Relaxed crystal structures

MnPd2Zn (P4/mmm), relaxed in r2SCAN:
{"group": "P4/mmm", "cell": {"a": 2.874, "c": 6.935}, "sites": [["Mn", "1a", 0, 0, 0], ["Zn", "1b", 0, 0, 0.5], ["Pd", "2h", 0.5, 0.5, 0.2589]]}

MnPd2Be (P4/mmm), relaxed in r2SCAN:
{"group": "P4/mmm", "cell": {"a": 2.786, "c": 6.63}, "sites": [["Mn", "1a", 0, 0, 0], ["Be", "1b", 0, 0, 0.5], ["Pd", "2h", 0.5, 0.5, 0.2853]]}
